Relaxed structures from a DFT study of an adlayer of SiH3 on W(110)

They can include metastable forms and reference structures, such as a clean host or a free molecule. Learned potentials proposed many of the starting structures, and made any amorphous part.

A slab (H3SiW64), relaxed in rev-vdW-DF2 with the first 32 atoms held:
68
Lattice="10.9878 0 0 -3.6626 10.3594 0 0 0 22.5" pbc="T T F"
W 0 0 6
W 2.747 0 6
W 5.494 0 6
W 8.241 0 6
W -0.916 2.59 6
W 1.831 2.59 6
W 4.578 2.59 6
W 7.325 2.59 6
W -1.831 5.18 6
W 0.916 5.18 6
W 3.663 5.18 6
W 6.41 5.18 6
W -2.747 7.769 6
W 0 7.769 6
W 2.747 7.769 6
W 5.494 7.769 6
W 0.916 1.295 8.243
W 3.663 1.295 8.243
W 6.41 1.295 8.243
W 9.156 1.295 8.243
W 0 3.885 8.243
W 2.747 3.885 8.243
W 5.494 3.885 8.243
W 8.241 3.885 8.243
W -0.916 6.475 8.243
W 1.831 6.475 8.243
W 4.578 6.475 8.243
W 7.325 6.475 8.243
W -1.831 9.064 8.243
W 0.916 9.064 8.243
W 3.663 9.064 8.243
W 6.41 9.064 8.243
W 0.013 0.007 10.489
W 2.768 0.017 10.461
W 1.827 2.594 10.494
W 4.581 2.594 10.494
W 7.33 2.583 10.486
W 10.069 2.593 10.488
W 0.909 5.185 10.494
W 3.654 5.181 10.492
W 6.401 5.157 10.463
W 9.147 5.188 10.497
W -0.002 7.773 10.494
W 2.745 7.773 10.487
W 5.501 7.758 10.493
W 8.234 7.782 10.483
W 1.837 10.357 10.486
W 4.592 10.352 10.499
W 3.652 1.281 12.645
W 5.488 3.878 12.64
W 4.556 6.47 12.639
W 0.907 1.307 12.656
W 6.408 1.288 12.654
W 9.149 1.313 12.669
W -0.007 3.901 12.663
W 2.742 3.879 12.663
W 8.25 3.864 12.658
W 7.315 6.431 12.691
W -0.901 6.482 12.686
W 1.818 6.476 12.662
W -1.795 9.094 12.662
W 0.925 9.056 12.665
W 3.653 9.063 12.668
W 6.357 9.104 12.746
H 7.272 6.497 14.536
Si 7.892 8.096 14.552
H 6.354 8.972 14.584
H 8.04 8.1 16.037

A slab (H3SiW64), relaxed in rev-vdW-DF2 with the first 32 atoms held:
68
Lattice="10.9878 0 0 -3.6626 10.3594 0 0 0 22.5" pbc="T T F"
W 0 0 6
W 2.747 0 6
W 5.494 0 6
W 8.241 0 6
W -0.916 2.59 6
W 1.831 2.59 6
W 4.578 2.59 6
W 7.325 2.59 6
W -1.831 5.18 6
W 0.916 5.18 6
W 3.663 5.18 6
W 6.41 5.18 6
W -2.747 7.769 6
W 0 7.769 6
W 2.747 7.769 6
W 5.494 7.769 6
W 0.916 1.295 8.243
W 3.663 1.295 8.243
W 6.41 1.295 8.243
W 9.156 1.295 8.243
W 0 3.885 8.243
W 2.747 3.885 8.243
W 5.494 3.885 8.243
W 8.241 3.885 8.243
W -0.916 6.475 8.243
W 1.831 6.475 8.243
W 4.578 6.475 8.243
W 7.325 6.475 8.243
W -1.831 9.064 8.243
W 0.916 9.064 8.243
W 3.663 9.064 8.243
W 6.41 9.064 8.243
W 0.001 0 10.484
W 8.237 0.008 10.496
W -0.908 2.588 10.493
W 1.839 2.584 10.489
W 4.584 2.585 10.498
W 7.334 2.606 10.47
W -1.832 5.18 10.496
W 0.92 5.173 10.493
W 3.663 5.179 10.484
W 6.404 5.186 10.491
W -0.012 7.755 10.47
W 2.738 7.771 10.496
W 5.482 7.778 10.492
W 8.233 7.773 10.491
W -0.909 10.355 10.498
W 1.837 10.356 10.468
W 9.178 1.292 12.646
W 8.246 3.894 12.646
W -0.922 6.466 12.646
W 1.84 6.455 12.646
W 0.929 1.286 12.66
W 3.645 1.307 12.673
W 6.423 1.335 12.712
W 0.005 3.881 12.657
W 2.759 3.875 12.66
W 5.487 3.907 12.655
W 4.57 6.483 12.665
W 7.318 6.48 12.658
W 0.882 9.038 12.712
W -1.855 9.063 12.655
W 3.682 9.051 12.71
W 6.399 9.07 12.665
H 6.384 1.471 14.524
H 0.741 9.03 14.524
Si 2.101 10.168 14.574
H 2.08 10.183 16.062

A slab (H6Si2W64), relaxed in rev-vdW-DF2 with the first 32 atoms held:
72
Lattice="10.9878 0 0 -3.6626 10.3594 0 0 0 22.5" pbc="T T F"
W 0 0 6
W 2.747 0 6
W 5.494 0 6
W 8.241 0 6
W -0.916 2.59 6
W 1.831 2.59 6
W 4.578 2.59 6
W 7.325 2.59 6
W -1.831 5.18 6
W 0.916 5.18 6
W 3.663 5.18 6
W 6.41 5.18 6
W -2.747 7.769 6
W 0 7.769 6
W 2.747 7.769 6
W 5.494 7.769 6
W 0.916 1.295 8.243
W 3.663 1.295 8.243
W 6.41 1.295 8.243
W 9.156 1.295 8.243
W 0 3.885 8.243
W 2.747 3.885 8.243
W 5.494 3.885 8.243
W 8.241 3.885 8.243
W -0.916 6.475 8.243
W 1.831 6.475 8.243
W 4.578 6.475 8.243
W 7.325 6.475 8.243
W -1.831 9.064 8.243
W 0.916 9.064 8.243
W 3.663 9.064 8.243
W 6.41 9.064 8.243
W 2.735 0 10.492
W 5.479 0.008 10.496
W 8.231 0.006 10.49
W -0.912 2.586 10.501
W 1.836 2.567 10.462
W 4.575 2.604 10.492
W 7.323 2.59 10.49
W -1.83 5.179 10.49
W 0.919 5.165 10.492
W 3.658 5.202 10.462
W 6.406 5.184 10.501
W -2.737 7.764 10.49
W 0.015 7.762 10.496
W 2.758 7.77 10.492
W 5.512 7.784 10.473
W 7.307 10.344 10.473
W -1.824 9.05 12.639
W 3.655 9.079 12.639
W 6.409 9.064 12.632
W 0.886 1.285 12.693
W 3.725 1.251 12.743
W 6.422 1.306 12.675
W 9.139 1.308 12.667
W -0.029 3.9 12.667
W 2.747 3.885 12.673
W 5.523 3.869 12.667
W 8.241 3.885 12.67
W -0.929 6.464 12.675
W 1.769 6.519 12.743
W 4.608 6.484 12.693
W 7.343 6.462 12.667
W 0.916 9.065 12.678
H 0.974 1.256 14.541
H 4.519 6.513 14.541
H 3.606 1.214 14.589
Si 2.277 2.367 14.569
Si 3.217 5.403 14.569
H 1.888 6.555 14.589
H 2.216 2.499 16.055
H 3.277 5.271 16.054

A slab (H6Si2W64), relaxed in rev-vdW-DF2 with the first 32 atoms held:
72
Lattice="10.9878 0 0 -3.6626 10.3594 0 0 0 22.5" pbc="T T F"
W 0 0 6
W 2.747 0 6
W 5.494 0 6
W 8.241 0 6
W -0.916 2.59 6
W 1.831 2.59 6
W 4.578 2.59 6
W 7.325 2.59 6
W -1.831 5.18 6
W 0.916 5.18 6
W 3.663 5.18 6
W 6.41 5.18 6
W -2.747 7.769 6
W 0 7.769 6
W 2.747 7.769 6
W 5.494 7.769 6
W 0.916 1.295 8.243
W 3.663 1.295 8.243
W 6.41 1.295 8.243
W 9.156 1.295 8.243
W 0 3.885 8.243
W 2.747 3.885 8.243
W 5.494 3.885 8.243
W 8.241 3.885 8.243
W -0.916 6.475 8.243
W 1.831 6.475 8.243
W 4.578 6.475 8.243
W 7.325 6.475 8.243
W -1.831 9.064 8.243
W 0.916 9.064 8.243
W 3.663 9.064 8.243
W 6.41 9.064 8.243
W 2.747 0.016 10.463
W 5.489 0.005 10.494
W -0.907 2.583 10.496
W 1.844 2.596 10.494
W 4.597 2.604 10.472
W 7.336 2.582 10.485
W 0.907 5.183 10.489
W 3.652 5.187 10.496
W 6.402 5.157 10.472
W 9.15 5.183 10.494
W -0.006 7.774 10.5
W 2.741 7.776 10.489
W 5.492 7.755 10.494
W 8.226 7.764 10.463
W -3.653 10.353 10.491
W 4.588 10.354 10.496
W 2.737 3.9 12.647
W 5.494 3.885 12.629
W 4.56 6.479 12.647
W 0.859 1.347 12.724
W 3.69 1.311 12.689
W 6.428 1.283 12.657
W 9.135 1.31 12.685
W -0.007 3.91 12.673
W 8.258 3.871 12.657
W 7.319 6.443 12.689
W -0.887 6.463 12.684
W 1.816 6.485 12.67
W 0.936 9.041 12.684
W -1.813 9.051 12.682
W 3.637 9.063 12.673
W 6.341 9.1 12.725
H 3.598 1.382 14.533
H 7.22 6.506 14.532
Si 2.334 0.226 14.565
H 0.964 1.315 14.578
Si 7.89 8.083 14.565
H 6.406 9.012 14.578
H 2.394 0.107 16.052
H 8.023 8.064 16.052

A slab (H6Si2W64), relaxed in rev-vdW-DF2 with the first 32 atoms held:
72
Lattice="10.9878 0 0 -3.6626 10.3594 0 0 0 22.5" pbc="T T F"
W 0 0 6
W 2.747 0 6
W 5.494 0 6
W 8.241 0 6
W -0.916 2.59 6
W 1.831 2.59 6
W 4.578 2.59 6
W 7.325 2.59 6
W -1.831 5.18 6
W 0.916 5.18 6
W 3.663 5.18 6
W 6.41 5.18 6
W -2.747 7.769 6
W 0 7.769 6
W 2.747 7.769 6
W 5.494 7.769 6
W 0.916 1.295 8.243
W 3.663 1.295 8.243
W 6.41 1.295 8.243
W 9.156 1.295 8.243
W 0 3.885 8.243
W 2.747 3.885 8.243
W 5.494 3.885 8.243
W 8.241 3.885 8.243
W -0.916 6.475 8.243
W 1.831 6.475 8.243
W 4.578 6.475 8.243
W 7.325 6.475 8.243
W -1.831 9.064 8.243
W 0.916 9.064 8.243
W 3.663 9.064 8.243
W 6.41 9.064 8.243
W 8.223 0.013 10.475
W 10.976 0.007 10.502
W -0.902 2.601 10.467
W 1.843 2.583 10.502
W 4.596 2.577 10.475
W 7.332 2.6 10.495
W -1.828 5.184 10.494
W 0.921 5.176 10.496
W 3.673 5.171 10.502
W 6.416 5.196 10.467
W -0.003 7.765 10.494
W 2.741 7.753 10.466
W 5.484 7.778 10.502
W 8.236 7.773 10.496
W -0.929 10.348 10.466
W 1.824 10.35 10.495
W 8.254 3.903 12.632
W 0.903 9.046 12.632
W 0.916 1.295 12.66
W 3.641 1.277 12.719
W 9.178 1.313 12.719
W 0.013 3.884 12.651
W 2.725 3.9 12.668
W 5.504 3.911 12.719
W -0.916 6.475 12.66
W 1.836 6.462 12.651
W 4.578 6.475 12.66
W 7.32 6.487 12.651
W 3.653 9.038 12.719
W 6.432 9.049 12.668
W -1.845 9.065 12.651
W 6.41 1.295 12.76
H 9.347 1.214 14.536
H 3.472 1.376 14.536
H 5.354 4.038 14.536
H 3.804 8.911 14.536
Si 7.851 0.275 14.605
Si 4.968 2.315 14.605
H 7.906 0.236 16.095
H 4.913 2.353 16.094

A slab (H6Si2W64), relaxed in rev-vdW-DF2 with the first 32 atoms held:
72
Lattice="10.9878 0 0 -3.6626 10.3594 0 0 0 22.5" pbc="T T F"
W 0 0 6
W 2.747 0 6
W 5.494 0 6
W 8.241 0 6
W -0.916 2.59 6
W 1.831 2.59 6
W 4.578 2.59 6
W 7.325 2.59 6
W -1.831 5.18 6
W 0.916 5.18 6
W 3.663 5.18 6
W 6.41 5.18 6
W -2.747 7.769 6
W 0 7.769 6
W 2.747 7.769 6
W 5.494 7.769 6
W 0.916 1.295 8.243
W 3.663 1.295 8.243
W 6.41 1.295 8.243
W 9.156 1.295 8.243
W 0 3.885 8.243
W 2.747 3.885 8.243
W 5.494 3.885 8.243
W 8.241 3.885 8.243
W -0.916 6.475 8.243
W 1.831 6.475 8.243
W 4.578 6.475 8.243
W 7.325 6.475 8.243
W -1.831 9.064 8.243
W 0.916 9.064 8.243
W 3.663 9.064 8.243
W 6.41 9.064 8.243
W 0.004 0.015 10.497
W 2.759 0.021 10.468
W 5.49 0 10.49
W 1.825 2.597 10.499
W 4.579 2.598 10.492
W 7.333 2.571 10.487
W 10.064 2.602 10.482
W -1.828 5.195 10.497
W 0.928 5.201 10.468
W 3.659 5.18 10.49
W 6.415 5.152 10.475
W -0.007 7.777 10.499
W 2.748 7.778 10.492
W 5.502 7.75 10.487
W 8.233 7.782 10.482
W 4.584 10.332 10.475
W 3.641 1.283 12.65
W 6.387 1.289 12.64
W 1.81 6.463 12.65
W 4.556 6.469 12.64
W 0.922 1.311 12.69
W 9.14 1.278 12.702
W 0.025 3.926 12.67
W 2.749 3.871 12.672
W 5.482 3.88 12.653
W 8.186 3.898 12.736
W -0.909 6.491 12.69
W 7.308 6.458 12.702
W -1.806 9.105 12.67
W 0.918 9.05 12.672
W 3.651 9.06 12.653
W 6.354 9.078 12.736
H 9.063 1.36 14.545
H 7.232 6.539 14.545
Si 9.721 2.934 14.565
H 8.172 3.78 14.574
Si 7.89 8.113 14.565
H 6.34 8.958 14.575
H 9.859 2.945 16.052
H 8.027 8.125 16.052

A slab (H9Si3W64), relaxed in rev-vdW-DF2 with the first 32 atoms held:
76
Lattice="10.9878 0 0 -3.6626 10.3594 0 0 0 22.5" pbc="T T F"
W 0 0 6
W 2.747 0 6
W 5.494 0 6
W 8.241 0 6
W -0.916 2.59 6
W 1.831 2.59 6
W 4.578 2.59 6
W 7.325 2.59 6
W -1.831 5.18 6
W 0.916 5.18 6
W 3.663 5.18 6
W 6.41 5.18 6
W -2.747 7.769 6
W 0 7.769 6
W 2.747 7.769 6
W 5.494 7.769 6
W 0.916 1.295 8.243
W 3.663 1.295 8.243
W 6.41 1.295 8.243
W 9.156 1.295 8.243
W 0 3.885 8.243
W 2.747 3.885 8.243
W 5.494 3.885 8.243
W 8.241 3.885 8.243
W -0.916 6.475 8.243
W 1.831 6.475 8.243
W 4.578 6.475 8.243
W 7.325 6.475 8.243
W -1.831 9.064 8.243
W 0.916 9.064 8.243
W 3.663 9.064 8.243
W 6.41 9.064 8.243
W 2.731 0.006 10.498
W 5.476 0.005 10.5
W 8.234 0.002 10.489
W -0.915 2.586 10.506
W 1.83 2.574 10.469
W 4.571 2.608 10.495
W 7.317 2.569 10.467
W 0.908 5.171 10.496
W 3.656 5.2 10.463
W 6.403 5.169 10.501
W 9.147 5.181 10.483
W -2.724 7.764 10.493
W 0.028 7.774 10.474
W 2.764 7.771 10.486
W 5.521 7.774 10.485
W 7.305 10.347 10.473
W -1.831 9.07 12.631
W 3.655 9.079 12.642
W 6.405 9.07 12.644
W 0.88 1.297 12.701
W 3.727 1.254 12.749
W 6.43 1.316 12.661
W 9.149 1.302 12.676
W -0.029 3.891 12.7
W 2.734 3.891 12.68
W 5.509 3.874 12.67
W 8.231 3.85 12.678
W -0.896 6.489 12.713
W 1.792 6.526 12.734
W 4.583 6.483 12.705
W 7.29 6.511 12.745
W 0.919 9.068 12.665
H 0.976 1.26 14.548
H -1.014 6.564 14.549
H 3.611 1.213 14.594
Si 2.275 2.371 14.576
Si 3.202 5.399 14.582
Si 8.726 5.39 14.574
H 4.47 6.534 14.55
H 1.89 6.569 14.58
H 7.396 6.573 14.582
H 2.221 2.494 16.064
H 3.251 5.27 16.069
H 8.762 5.274 16.063

A slab (H9Si3W64), relaxed in rev-vdW-DF2 with the first 32 atoms held:
76
Lattice="10.9878 0 0 -3.6626 10.3594 0 0 0 22.5" pbc="T T F"
W 0 0 6
W 2.747 0 6
W 5.494 0 6
W 8.241 0 6
W -0.916 2.59 6
W 1.831 2.59 6
W 4.578 2.59 6
W 7.325 2.59 6
W -1.831 5.18 6
W 0.916 5.18 6
W 3.663 5.18 6
W 6.41 5.18 6
W -2.747 7.769 6
W 0 7.769 6
W 2.747 7.769 6
W 5.494 7.769 6
W 0.916 1.295 8.243
W 3.663 1.295 8.243
W 6.41 1.295 8.243
W 9.156 1.295 8.243
W 0 3.885 8.243
W 2.747 3.885 8.243
W 5.494 3.885 8.243
W 8.241 3.885 8.243
W -0.916 6.475 8.243
W 1.831 6.475 8.243
W 4.578 6.475 8.243
W 7.325 6.475 8.243
W -1.831 9.064 8.243
W 0.916 9.064 8.243
W 3.663 9.064 8.243
W 6.41 9.064 8.243
W 2.732 0.002 10.488
W 1.834 2.569 10.462
W 4.574 2.601 10.494
W 7.329 2.579 10.484
W 10.067 2.598 10.507
W -1.823 5.199 10.468
W 0.927 5.164 10.496
W 3.665 5.196 10.467
W 6.416 5.176 10.506
W -2.74 7.771 10.487
W 0.015 7.76 10.502
W 2.765 7.766 10.498
W 5.514 7.778 10.473
W 1.802 10.352 10.472
W 4.559 10.356 10.49
W 7.296 10.354 10.486
W -1.815 9.062 12.642
W 3.672 9.066 12.643
W 6.423 9.052 12.648
W 0.901 1.292 12.706
W 3.719 1.255 12.744
W 6.392 1.28 12.684
W -0.008 3.907 12.652
W 2.758 3.88 12.683
W 5.509 3.861 12.693
W 8.246 3.924 12.71
W -0.919 6.477 12.658
W 4.619 6.468 12.702
W 7.336 6.483 12.667
W 0.931 9.079 12.666
W 9.19 1.251 12.755
W 1.776 6.523 12.751
H 4.533 6.495 14.55
H 1.04 1.229 14.552
H 3.611 1.231 14.595
H 9.217 1.381 14.592
Si 7.68 2.267 14.577
Si 2.292 2.379 14.586
H 8.305 3.862 14.555
Si 3.219 5.399 14.578
H 1.886 6.566 14.595
H 7.539 2.26 16.065
H 2.229 2.515 16.072
H 3.271 5.279 16.065

A slab (H9Si3W64), relaxed in rev-vdW-DF2 with the first 32 atoms held:
76
Lattice="10.9878 0 0 -3.6626 10.3594 0 0 0 22.5" pbc="T T F"
W 0 0 6
W 2.747 0 6
W 5.494 0 6
W 8.241 0 6
W -0.916 2.59 6
W 1.831 2.59 6
W 4.578 2.59 6
W 7.325 2.59 6
W -1.831 5.18 6
W 0.916 5.18 6
W 3.663 5.18 6
W 6.41 5.18 6
W -2.747 7.769 6
W 0 7.769 6
W 2.747 7.769 6
W 5.494 7.769 6
W 0.916 1.295 8.243
W 3.663 1.295 8.243
W 6.41 1.295 8.243
W 9.156 1.295 8.243
W 0 3.885 8.243
W 2.747 3.885 8.243
W 5.494 3.885 8.243
W 8.241 3.885 8.243
W -0.916 6.475 8.243
W 1.831 6.475 8.243
W 4.578 6.475 8.243
W 7.325 6.475 8.243
W -1.831 9.064 8.243
W 0.916 9.064 8.243
W 3.663 9.064 8.243
W 6.41 9.064 8.243
W 5.492 0.001 10.501
W 8.249 0.003 10.482
W 10.975 0.003 10.469
W -0.901 2.608 10.472
W 1.841 2.566 10.464
W 4.582 2.6 10.493
W 7.329 2.589 10.491
W 0.919 5.166 10.492
W 3.658 5.193 10.462
W 6.409 5.183 10.498
W 9.154 5.184 10.488
W 0.009 7.764 10.493
W 2.744 7.756 10.465
W 5.494 7.785 10.473
W 8.237 7.776 10.504
W -0.923 10.358 10.493
W 0.902 1.286 12.688
W 3.737 1.251 12.742
W 6.426 1.32 12.693
W 9.151 1.343 12.677
W -0.037 3.887 12.654
W 2.744 3.881 12.676
W 5.524 3.863 12.667
W 8.232 3.894 12.674
W -0.931 6.462 12.672
W 1.773 6.512 12.726
W 4.607 6.458 12.673
W 7.344 6.459 12.684
W -1.807 9.048 12.656
W 6.454 9.027 12.714
W 0.897 9.062 12.676
W 3.628 9.061 12.673
H 1.018 1.236 14.54
H 4.54 6.466 14.529
H 3.664 9.081 14.529
H 3.614 1.219 14.591
Si 2.289 2.365 14.575
Si 3.211 5.408 14.568
H 1.903 6.567 14.576
H 6.351 8.976 14.563
Si 5.016 10.115 14.555
H 4.984 10.254 16.043
H 2.231 2.501 16.061
H 3.267 5.273 16.054

A slab (H9Si3W64), relaxed in rev-vdW-DF2 with the first 32 atoms held:
76
Lattice="10.9878 0 0 -3.6626 10.3594 0 0 0 22.5" pbc="T T F"
W 0 0 6
W 2.747 0 6
W 5.494 0 6
W 8.241 0 6
W -0.916 2.59 6
W 1.831 2.59 6
W 4.578 2.59 6
W 7.325 2.59 6
W -1.831 5.18 6
W 0.916 5.18 6
W 3.663 5.18 6
W 6.41 5.18 6
W -2.747 7.769 6
W 0 7.769 6
W 2.747 7.769 6
W 5.494 7.769 6
W 0.916 1.295 8.243
W 3.663 1.295 8.243
W 6.41 1.295 8.243
W 9.156 1.295 8.243
W 0 3.885 8.243
W 2.747 3.885 8.243
W 5.494 3.885 8.243
W 8.241 3.885 8.243
W -0.916 6.475 8.243
W 1.831 6.475 8.243
W 4.578 6.475 8.243
W 7.325 6.475 8.243
W -1.831 9.064 8.243
W 0.916 9.064 8.243
W 3.663 9.064 8.243
W 6.41 9.064 8.243
W 8.231 0.018 10.49
W 10.976 0.004 10.5
W -0.92 2.608 10.5
W 1.828 2.563 10.463
W 4.582 2.585 10.503
W 7.334 2.6 10.466
W -1.83 5.201 10.472
W 0.919 5.156 10.494
W 3.655 5.179 10.484
W 6.404 5.183 10.501
W -0.003 7.745 10.484
W -2.75 7.776 10.484
W 2.748 7.761 10.492
W 5.498 7.791 10.475
W 1.831 10.344 10.464
W -0.907 10.352 10.493
W 0.002 3.892 12.646
W -0.932 6.484 12.646
W 0.95 1.31 12.659
W 3.652 1.315 12.687
W 6.386 1.313 12.69
W 9.229 1.261 12.728
W 2.749 3.837 12.675
W 5.467 3.873 12.71
W 8.228 3.92 12.698
W 1.777 6.487 12.729
W 4.617 6.472 12.71
W 7.329 6.488 12.66
W 3.72 9.036 12.698
W -1.841 9.082 12.66
W 0.891 9.066 12.705
W 6.432 9.057 12.674
H 8.336 3.853 14.539
H 9.164 1.339 14.581
Si 7.675 2.272 14.573
Si 3.215 5.396 14.568
H 4.589 6.412 14.558
H 1.87 6.543 14.571
H 0.921 9.094 14.553
H 3.648 9.052 14.558
Si 2.277 10.128 14.576
H 7.553 2.29 16.062
H 3.237 5.267 16.056
H 2.238 10.239 16.065

A slab (H12Si4W64), relaxed in rev-vdW-DF2 with the first 32 atoms held:
80
Lattice="10.9878 0 0 -3.6626 10.3594 0 0 0 22.5" pbc="T T F"
W 0 0 6
W 2.747 0 6
W 5.494 0 6
W 8.241 0 6
W -0.916 2.59 6
W 1.831 2.59 6
W 4.578 2.59 6
W 7.325 2.59 6
W -1.831 5.18 6
W 0.916 5.18 6
W 3.663 5.18 6
W 6.41 5.18 6
W -2.747 7.769 6
W 0 7.769 6
W 2.747 7.769 6
W 5.494 7.769 6
W 0.916 1.295 8.243
W 3.663 1.295 8.243
W 6.41 1.295 8.243
W 9.156 1.295 8.243
W 0 3.885 8.243
W 2.747 3.885 8.243
W 5.494 3.885 8.243
W 8.241 3.885 8.243
W -0.916 6.475 8.243
W 1.831 6.475 8.243
W 4.578 6.475 8.243
W 7.325 6.475 8.243
W -1.831 9.064 8.243
W 0.916 9.064 8.243
W 3.663 9.064 8.243
W 6.41 9.064 8.243
W 8.226 0.012 10.486
W -0.911 2.6 10.508
W 1.841 2.567 10.464
W 4.582 2.599 10.5
W 7.338 2.599 10.463
W -1.824 5.198 10.476
W 0.924 5.155 10.494
W 3.663 5.197 10.466
W 6.412 5.183 10.506
W 0 7.746 10.479
W -2.747 7.77 10.488
W 2.747 7.765 10.494
W 5.499 7.789 10.485
W -0.918 10.354 10.501
W 1.82 10.353 10.474
W 7.302 10.353 10.482
W -1.837 9.057 12.65
W 0.916 1.281 12.707
W 6.406 1.32 12.687
W 9.207 1.253 12.721
W -0.011 3.899 12.657
W 2.77 3.874 12.689
W 5.5 3.879 12.691
W 8.241 3.912 12.705
W -0.925 6.473 12.651
W 1.772 6.492 12.715
W 4.612 6.458 12.713
W 7.327 6.477 12.669
W 3.716 9.034 12.708
W 0.887 9.057 12.708
W 6.425 9.054 12.665
W 3.704 1.271 12.783
H 8.355 3.838 14.547
H 0.994 1.235 14.55
H 3.534 1.278 14.623
H 9.152 1.324 14.577
Si 7.679 2.268 14.581
Si 2.214 2.425 14.597
Si 3.186 5.41 14.583
H 4.553 6.427 14.564
H 1.844 6.532 14.568
H 0.958 9.053 14.551
H 3.612 9.078 14.573
Si 2.25 10.156 14.575
H 7.552 2.286 16.07
H 2.144 2.544 16.085
H 3.216 5.292 16.072
H 2.188 10.291 16.062

A slab (H12Si4W64), relaxed in rev-vdW-DF2 with the first 32 atoms held:
80
Lattice="10.9878 0 0 -3.6626 10.3594 0 0 0 22.5" pbc="T T F"
W 0 0 6
W 2.747 0 6
W 5.494 0 6
W 8.241 0 6
W -0.916 2.59 6
W 1.831 2.59 6
W 4.578 2.59 6
W 7.325 2.59 6
W -1.831 5.18 6
W 0.916 5.18 6
W 3.663 5.18 6
W 6.41 5.18 6
W -2.747 7.769 6
W 0 7.769 6
W 2.747 7.769 6
W 5.494 7.769 6
W 0.916 1.295 8.243
W 3.663 1.295 8.243
W 6.41 1.295 8.243
W 9.156 1.295 8.243
W 0 3.885 8.243
W 2.747 3.885 8.243
W 5.494 3.885 8.243
W 8.241 3.885 8.243
W -0.916 6.475 8.243
W 1.831 6.475 8.243
W 4.578 6.475 8.243
W 7.325 6.475 8.243
W -1.831 9.064 8.243
W 0.916 9.064 8.243
W 3.663 9.064 8.243
W 6.41 9.064 8.243
W 10.985 0.002 10.446
W 7.329 2.588 10.447
W 3.659 5.182 10.447
W 0.003 7.767 10.447
W 5.481 0.009 10.477
W 8.242 0.001 10.509
W 1.844 2.581 10.477
W 4.583 2.597 10.502
W 10.071 2.588 10.509
W 0.916 5.181 10.508
W 6.404 5.173 10.502
W 9.144 5.188 10.477
W -2.742 7.777 10.502
W 2.746 7.769 10.508
W 5.506 7.761 10.477
W -0.92 10.352 10.502
W 5.494 3.885 12.631
W -1.832 9.065 12.631
W 0.892 1.288 12.705
W 6.433 1.302 12.705
W 9.157 1.294 12.665
W 0 3.885 12.68
W 2.745 3.909 12.704
W 8.242 3.861 12.704
W -0.891 6.481 12.705
W 1.831 6.476 12.666
W 4.554 6.468 12.705
W 0.918 9.039 12.705
W 3.663 9.064 12.681
W 6.408 9.089 12.705
W 3.662 1.296 12.778
W 7.326 6.474 12.777
H 6.628 1.196 14.521
H 0.697 1.396 14.521
H 8.408 3.712 14.521
H 2.578 4.058 14.521
H -0.699 6.376 14.521
H 4.361 6.573 14.521
H 1.081 8.892 14.521
H 6.244 9.237 14.521
Si 5.134 0.255 14.599
Si 2.191 2.336 14.599
Si 8.796 5.434 14.599
Si 5.855 7.514 14.599
H 5.205 0.204 16.088
H 2.121 2.384 16.089
H 8.869 5.383 16.088
H 5.783 7.565 16.088

A slab (H12Si4W64), relaxed in rev-vdW-DF2 with the first 32 atoms held:
80
Lattice="10.9878 0 0 -3.6626 10.3594 0 0 0 22.5" pbc="T T F"
W 0 0 6
W 2.747 0 6
W 5.494 0 6
W 8.241 0 6
W -0.916 2.59 6
W 1.831 2.59 6
W 4.578 2.59 6
W 7.325 2.59 6
W -1.831 5.18 6
W 0.916 5.18 6
W 3.663 5.18 6
W 6.41 5.18 6
W -2.747 7.769 6
W 0 7.769 6
W 2.747 7.769 6
W 5.494 7.769 6
W 0.916 1.295 8.243
W 3.663 1.295 8.243
W 6.41 1.295 8.243
W 9.156 1.295 8.243
W 0 3.885 8.243
W 2.747 3.885 8.243
W 5.494 3.885 8.243
W 8.241 3.885 8.243
W -0.916 6.475 8.243
W 1.831 6.475 8.243
W 4.578 6.475 8.243
W 7.325 6.475 8.243
W -1.831 9.064 8.243
W 0.916 9.064 8.243
W 3.663 9.064 8.243
W 6.41 9.064 8.243
W 2.724 0.001 10.495
W 8.226 0.009 10.496
W 1.83 2.571 10.464
W 4.577 2.593 10.496
W 7.309 2.588 10.469
W 10.07 2.588 10.508
W -1.827 5.193 10.465
W 0.912 5.17 10.495
W 3.671 5.191 10.473
W 6.414 5.179 10.505
W -2.725 7.77 10.496
W 0.029 7.772 10.482
W 2.766 7.768 10.489
W 5.521 7.778 10.48
W 1.809 10.35 10.481
W 7.303 10.35 10.475
W -1.832 9.066 12.633
W 3.664 9.07 12.649
W 6.4 9.082 12.647
W 3.701 1.241 12.72
W 0.877 1.299 12.707
W 6.415 1.274 12.71
W 9.175 1.296 12.688
W -0.009 3.885 12.697
W 2.724 3.882 12.677
W 8.26 3.877 12.688
W -0.899 6.477 12.708
W 1.794 6.517 12.744
W 4.588 6.5 12.712
W 7.285 6.527 12.73
W 0.922 9.062 12.656
W 5.457 3.911 12.758
H -1.035 6.603 14.543
H 3.615 1.202 14.569
H 0.978 1.251 14.553
H 6.431 1.279 14.554
Si 2.284 2.36 14.573
Si 7.054 2.869 14.589
H 5.584 3.798 14.611
Si 3.23 5.371 14.579
Si 8.748 5.393 14.583
H 1.919 6.527 14.596
H 7.379 6.488 14.583
H 4.455 6.56 14.551
H 2.247 2.479 16.062
H 7.187 2.846 16.078
H 3.309 5.226 16.064
H 8.806 5.278 16.072
